Relaxed structures from a DFT study of the aqueous cleavage of the Si-O bond of Si(OH)3-OSiH3 (a cluster model of SiO2) by water (helped by H2SO4); 3 further explicit waters, its parts already together

They can include metastable forms and fragments. Learned potentials proposed many of the starting structures.

The reactants' complex (16 H, 12 O, 1 S and 2 Si atoms, singlet), relaxed in B3LYP-D4 in a continuum of water:
31
pbc="F F F"
O 0.903 -1.303 -0.608
Si -0.303 -0.571 -1.444
O -1.241 0.315 -0.418
O 0.225 0.447 -2.6
O -1.151 -1.736 -2.168
Si -1.791 -3.256 -2.168
O -1.001 -0.373 2.175
O 0.232 3.427 1.06
S 0.127 3.482 -0.408
O -1.299 2.9 -0.785
O 1.115 2.597 -1.047
O 0.112 4.831 -0.927
O 0.947 1.285 2.34
O 0.002 -2.771 1.601
O 2.52 0.657 0.383
H 3.489 0.656 0.426
H -1.27 0.065 0.544
H 0.609 1.287 -2.266
H -2.32 -3.522 -3.524
H -0.739 -4.242 -1.829
H -2.886 -3.331 -1.173
H -0.675 -1.316 2.119
H -1.711 -0.345 2.835
H 1.594 -0.706 -0.229
H -1.34 1.905 -0.607
H 0.62 2.136 1.892
H 0.165 0.617 2.334
H 0.441 -2.397 0.805
H 0.721 -3.105 2.159
H 1.651 0.936 1.696
H 2.255 1.429 -0.168

The products' complex (16 H, 12 O, 1 S and 2 Si atoms, singlet), relaxed in B3LYP-D4 in a continuum of water:
31
pbc="F F F"
O 0.382 -1.564 -0.581
Si -1.25 -1.463 -0.607
O -2.024 -2.876 -0.349
O -1.828 -0.498 0.561
O 1.263 -1.601 1.907
Si 0.715 -2.624 3.099
O -1.531 -0.903 -2.14
O -0.55 1.865 0.826
S 0.713 2.168 1.528
O 1.799 2.391 0.396
O 1.154 1.037 2.344
O 0.689 3.426 2.242
O -0.205 1.241 -2.953
O -1.192 3.069 -1.536
O 1.829 0.55 -1.484
H 0.781 -1.662 0.329
H -1.881 -3.615 -0.958
H -1.37 0.365 0.711
H 1.608 -2.573 4.283
H -0.662 -2.259 3.511
H 0.73 -3.978 2.504
H -0.756 0.425 -2.75
H -2.439 -0.928 -2.483
H 2.706 0.336 -1.842
H 1.82 1.644 -0.286
H 0.682 1.053 -2.498
H -0.645 2.026 -2.41
H -1.035 2.715 -0.626
H -2.154 3.155 -1.626
H 1.421 -0.302 -1.181
H 1.23 -0.621 2.07

An intermediate (16 H, 12 O, 1 S and 2 Si atoms, singlet), relaxed in B3LYP-D4 in a continuum of water:
31
pbc="F F F"
O 1.611 0.856 0.101
Si 0.862 -0.55 -0.323
O 1.692 -1.861 -0.878
O -0.795 -0.695 -0.139
O 1.105 -1.256 1.398
Si 1.967 -2.64 1.862
O 0.622 0.148 -1.98
O -2.091 1.522 2.131
S -2.252 2.289 0.89
O -2.579 1.231 -0.258
O -1.007 2.956 0.496
O -3.412 3.159 0.892
O 0.03 2.642 -2.025
O -0.964 -1.133 -3.592
O 0.02 0.157 3.114
H 1.935 0.927 1.009
H 1.931 -1.889 -1.815
H -1.095 -1.213 0.623
H 1.848 -2.662 3.336
H 1.339 -3.839 1.273
H 3.379 -2.507 1.457
H 0.381 1.145 -2.03
H 0.009 -0.358 -2.609
H -0.723 0.682 2.715
H -1.887 0.499 -0.27
H -0.384 2.822 -1.146
H -0.657 2.844 -2.68
H -1.667 -1.586 -3.099
H -0.51 -1.838 -4.082
H 0.648 0.809 3.464
H 0.646 -0.659 2.167

An intermediate (16 H, 12 O, 1 S and 2 Si atoms, singlet), relaxed in B3LYP-D4 in a continuum of water:
31
pbc="F F F"
O 1.911 0.15 0.3
Si 0.937 -1.045 -0.293
O 1.5 -2.583 -0.532
O 1.116 -0.435 -1.898
O 0.732 -1.699 1.596
Si 1.256 -3.166 2.24
O -0.729 -0.838 -0.267
O -1.792 1.875 1.685
S -1.628 2.473 0.362
O -2.072 1.364 -0.703
O -0.217 2.768 0.068
O -2.524 3.578 0.096
O 0.781 2.046 -2.255
O -1.493 2.109 -3.458
O -0.236 0.111 3.094
H 2.094 0.142 1.249
H 1.871 -2.774 -1.406
H 0.59 -0.883 -2.578
H 0.944 -3.078 3.686
H 0.51 -4.285 1.632
H 2.711 -3.319 2.045
H 0.966 1.028 -2.118
H -1.197 -1.253 0.474
H -0.836 -0.233 3.774
H -1.544 0.509 -0.573
H 0.463 2.387 -1.36
H -0.05 2.091 -2.852
H -1.979 1.794 -2.67
H -1.627 1.425 -4.134
H -0.778 0.741 2.559
H 0.32 -0.999 2.237
